Relaxed structures: WNbS2Se2

In WNbS2Se2, every Nb atom was replaced by Ti or Mo. Each began in the structure of WNbS2Se2, and the atoms and the lattice relaxed within its symmetry.

WNbS2Se2 (P-6m2), relaxed in optB88-vdW (VASP):
{"group": "P-6m2", "cell": {"a": 3.325, "c": 12.803}, "sites": [["Nb", "1a", 0, 0, 0], ["S", "2g", 0, 0, 0.3801], ["Se", "2h", "1/3", "2/3", 0.1359], ["W", "1d", "1/3", "2/3", 0.5]]}

WNbS2Se2 (P-6m2), relaxed in BEEF-vdW (VASP):
{"group": "P-6m2", "cell": {"a": 3.324, "c": 13.528}, "sites": [["Nb", "1a", 0, 0, 0], ["S", "2g", 0, 0, 0.3868], ["Se", "2h", "1/3", "2/3", 0.1287], ["W", "1d", "1/3", "2/3", 0.5]]}

WTiS2Se2 (P-6m2), relaxed in r2SCAN+D3(BJ) (our DFT code):
{"group": "P-6m2", "cell": {"a": 3.3, "c": 12.611}, "sites": [["S", "2g", 0, 0, 0.3797], ["Se", "2h", "1/3", "2/3", 0.1304], ["Ti", "1a", 0, 0, 0], ["W", "1d", "1/3", "2/3", 0.5]]}

WTiS2Se2 (P-6m2), relaxed in rVV10 (our DFT code):
{"group": "P-6m2", "cell": {"a": 3.348, "c": 12.696}, "sites": [["S", "2g", 0, 0, 0.3787], ["Se", "2h", "1/3", "2/3", 0.1318], ["Ti", "1a", 0, 0, 0], ["W", "1d", "1/3", "2/3", 0.5]]}

WTiS2Se2 (P-6m2), relaxed in optB88-vdW (VASP):
{"group": "P-6m2", "cell": {"a": 3.325, "c": 12.735}, "sites": [["S", "2g", 0, 0, 0.3795], ["Se", "2h", "1/3", "2/3", 0.1308], ["Ti", "1a", 0, 0, 0], ["W", "1d", "1/3", "2/3", 0.5]]}

WTiS2Se2 (P-6m2), relaxed in BEEF-vdW (VASP):
{"group": "P-6m2", "cell": {"a": 3.329, "c": 13.5}, "sites": [["S", "2g", 0, 0, 0.3867], ["Se", "2h", "1/3", "2/3", 0.1236], ["Ti", "1a", 0, 0, 0], ["W", "1d", "1/3", "2/3", 0.5]]}

WTiS2Se2 (P-6m2), relaxed in HSE06+D3(BJ) (our DFT code):
{"group": "P-6m2", "cell": {"a": 3.248, "c": 12.152}, "sites": [["S", "2g", 0, 0, 0.3751], ["Se", "2h", "1/3", "2/3", 0.1347], ["Ti", "1a", 0, 0, 0], ["W", "1d", "1/3", "2/3", 0.5]]}

WMoS2Se2 (P-6m2), relaxed in r2SCAN+D3(BJ) (our DFT code):
{"group": "P-6m2", "cell": {"a": 3.229, "c": 12.733}, "sites": [["Mo", "1a", 0, 0, 0], ["S", "2g", 0, 0, 0.379], ["Se", "2h", "1/3", "2/3", 0.132], ["W", "1d", "1/3", "2/3", 0.5]]}

WMoS2Se2 (P-6m2), relaxed in rVV10 (our DFT code):
{"group": "P-6m2", "cell": {"a": 3.279, "c": 12.827}, "sites": [["Mo", "1a", 0, 0, 0], ["S", "2g", 0, 0, 0.3781], ["Se", "2h", "1/3", "2/3", 0.1336], ["W", "1d", "1/3", "2/3", 0.5]]}

WMoS2Se2 (P-6m2), relaxed in optB88-vdW (VASP):
{"group": "P-6m2", "cell": {"a": 3.259, "c": 12.866}, "sites": [["Mo", "1a", 0, 0, 0], ["S", "2g", 0, 0, 0.379], ["Se", "2h", "1/3", "2/3", 0.1324], ["W", "1d", "1/3", "2/3", 0.5]]}

WMoS2Se2 (P-6m2), relaxed in BEEF-vdW (VASP):
{"group": "P-6m2", "cell": {"a": 3.257, "c": 13.676}, "sites": [["Mo", "1a", 0, 0, 0], ["S", "2g", 0, 0, 0.3865], ["Se", "2h", "1/3", "2/3", 0.1245], ["W", "1d", "1/3", "2/3", 0.5]]}

WMoS2Se2 (P-6m2), relaxed in HSE06+D3(BJ) (our DFT code):
{"group": "P-6m2", "cell": {"a": 3.171, "c": 12.232}, "sites": [["Mo", "1a", 0, 0, 0], ["S", "2g", 0, 0, 0.3738], ["Se", "2h", "1/3", "2/3", 0.1371], ["W", "1d", "1/3", "2/3", 0.5]]}

WTiS2Se2 (P-6m2), held on the lattice of WNbS2Se2, relaxed in r2SCAN+D3(BJ) (our DFT code):
{"group": "P-6m2", "cell": {"a": 3.301, "c": 12.66}, "sites": [["S", "2g", 0, 0, 0.3801], ["Se", "2h", "1/3", "2/3", 0.1299], ["Ti", "1a", 0, 0, 0], ["W", "1d", "1/3", "2/3", 0.5]]}

WTiS2Se2 (P-6m2), held on the lattice of WNbS2Se2, relaxed in rVV10 (our DFT code):
{"group": "P-6m2", "cell": {"a": 3.347, "c": 12.778}, "sites": [["S", "2g", 0, 0, 0.3794], ["Se", "2h", "1/3", "2/3", 0.1311], ["Ti", "1a", 0, 0, 0], ["W", "1d", "1/3", "2/3", 0.5]]}

WTiS2Se2 (P-6m2), held on the lattice of WNbS2Se2, relaxed in optB88-vdW (VASP):
{"group": "P-6m2", "cell": {"a": 3.325, "c": 12.804}, "sites": [["S", "2g", 0, 0, 0.3801], ["Se", "2h", "1/3", "2/3", 0.1301], ["Ti", "1a", 0, 0, 0], ["W", "1d", "1/3", "2/3", 0.5]]}

WTiS2Se2 (P-6m2), held on the lattice of WNbS2Se2, relaxed in BEEF-vdW (VASP):
{"group": "P-6m2", "cell": {"a": 3.324, "c": 13.528}, "sites": [["S", "2g", 0, 0, 0.3869], ["Se", "2h", "1/3", "2/3", 0.1234], ["Ti", "1a", 0, 0, 0], ["W", "1d", "1/3", "2/3", 0.5]]}

WTiS2Se2 (P-6m2), held on the lattice of WNbS2Se2, relaxed in HSE06+D3(BJ) (our DFT code):
{"group": "P-6m2", "cell": {"a": 3.241, "c": 12.195}, "sites": [["S", "2g", 0, 0, 0.3753], ["Se", "2h", "1/3", "2/3", 0.1344], ["Ti", "1a", 0, 0, 0], ["W", "1d", "1/3", "2/3", 0.5]]}
